Relaxed structures from a DFT study of the aqueous cleavage of the Si-Si bond of Si(OH)3-SiH2OH (a cluster model of silicon) by water; 3 further explicit waters

They can include metastable forms and fragments. Learned potentials proposed many of the starting structures.

The reactants' complex (14 H, 8 O and 2 Si atoms, singlet), relaxed in B3LYP-D4 in a continuum of water:
24
pbc="F F F"
O -1.512 1.488 0.984
Si -0.954 0.198 1.837
O 0.621 0.387 2.269
O -1.733 0.173 3.292
Si -1.29 -1.808 0.65
O -0.401 -1.85 -0.762
O 2.226 -1.473 -0.584
O -0.098 2.014 -1.275
O -0.895 -0.064 -2.784
O 2.087 1.172 0.105
H -1.051 1.73 0.14
H 1.239 0.694 1.56
H -2.686 0.001 3.308
H -0.943 -2.979 1.505
H -2.708 -1.955 0.23
H 0.592 -1.749 -0.683
H 2.285 -0.519 -0.334
H 2.618 -1.955 0.161
H -0.37 1.315 -1.93
H -0.191 2.868 -1.725
H -0.74 -0.765 -2.104
H -0.323 -0.303 -3.529
H 2.833 1.79 0.135
H 1.394 1.59 -0.467

The products' complex (14 H, 8 O and 2 Si atoms, singlet), relaxed in B3LYP-D4 in a continuum of water:
24
pbc="F F F"
O 0.588 -0.168 -2.184
Si 0.142 1.397 -1.975
O -1.43 1.503 -1.528
O 1.145 2.153 -0.929
Si 0.219 -3.219 0.406
O 0.136 -1.576 0.159
O -1.872 0.046 0.749
O -0.481 1.474 2.56
O 0.325 2.208 -3.382
O 1.705 0.5 1.179
H 0.468 -0.768 -1.412
H -1.704 0.994 -0.726
H -0.865 -3.912 -0.332
H 1.54 -3.642 -0.107
H 0.103 -3.535 1.851
H 2.601 0.308 1.494
H -0.693 -1.078 0.422
H 1.448 1.621 -0.154
H -1.484 0.6 1.48
H 0.387 1.211 2.174
H -0.544 2.43 2.41
H -0.32 2.065 -4.09
H -2.74 -0.256 1.055
H 1.325 -0.357 0.881

An intermediate (14 H, 8 O and 2 Si atoms, singlet), relaxed in B3LYP-D4 in a continuum of water:
24
pbc="F F F"
O 1.028 -0.853 -1.377
Si -0.672 -1.046 -1.115
O -0.438 -2.653 -0.375
O -1.541 -1.77 -2.373
Si -1.6 -0.227 0.898
O -0.619 -0.797 2.165
O 1.843 0.41 2.245
O 2.102 1.146 -0.202
O -0.974 0.554 -1.841
O 0.234 2.719 -0.924
H 1.519 -1.658 -1.15
H -0.056 -2.628 0.514
H -1.585 -2.733 -2.285
H -2.981 -0.745 1.145
H -1.696 1.254 1.051
H -0.997 -0.811 3.058
H 0.96 -0.036 2.287
H 1.793 1.142 2.88
H 1.408 1.882 -0.412
H 2.018 0.912 0.795
H -0.889 0.575 -2.807
H 1.736 0.324 -0.706
H -0.306 1.945 -1.274
H -0.287 3.093 -0.197

An intermediate (14 H, 8 O and 2 Si atoms, singlet), relaxed in B3LYP-D4 in a continuum of water:
24
pbc="F F F"
O -0.787 -1.924 -1.693
Si -0.991 -1.132 -0.238
O -0.205 -1.772 1.108
O -2.569 -1.766 0.043
Si -1.639 1.121 -0.173
O -0.449 2.285 -0.209
O 1.815 1.4 1.059
O 0.998 -0.517 -0.718
O 1.048 -0.243 3.042
O 0.924 0.739 -3.117
H -1.574 -2.422 -1.961
H -0.774 -2.363 1.625
H -3.013 -1.486 0.857
H -2.516 1.417 -1.339
H -2.483 1.303 1.047
H 0.383 2.093 0.282
H 1.658 0.889 1.896
H 2.703 1.781 1.115
H 1.026 -0.078 -1.608
H 1.417 0.124 -0.095
H 0.62 -0.84 2.382
H 1.745 -0.778 3.452
H 1.598 0.475 -3.762
H 1.062 1.692 -2.993

An intermediate (14 H, 8 O and 2 Si atoms, singlet), relaxed in B3LYP-D4 in a continuum of water:
24
pbc="F F F"
O 0.965 1.111 -1.315
Si -0.169 0.179 -2.061
O -1.273 -0.164 -0.902
O 0.411 -1.223 -2.646
Si 0.915 -2.971 0.094
O -0.333 -1.854 0.932
O 0.483 -0.299 2.801
O -0.754 1.071 -3.298
O -2.111 1.743 0.711
O 0.566 1.958 1.286
H 1.709 1.467 -1.825
H -1.658 0.584 -0.35
H 0.656 -1.92 -1.964
H 2.051 -2.617 1.038
H 0.491 -4.237 0.816
H -0.777 -1.233 0.286
H 0.596 0.557 2.314
H -0.004 -1.274 1.715
H -1.356 0.656 -3.935
H -1.212 2.009 1.018
H 1.075 2.746 1.529
H -2.48 2.53 0.281
H 0.838 1.724 0.368
H 1.37 -0.543 3.108
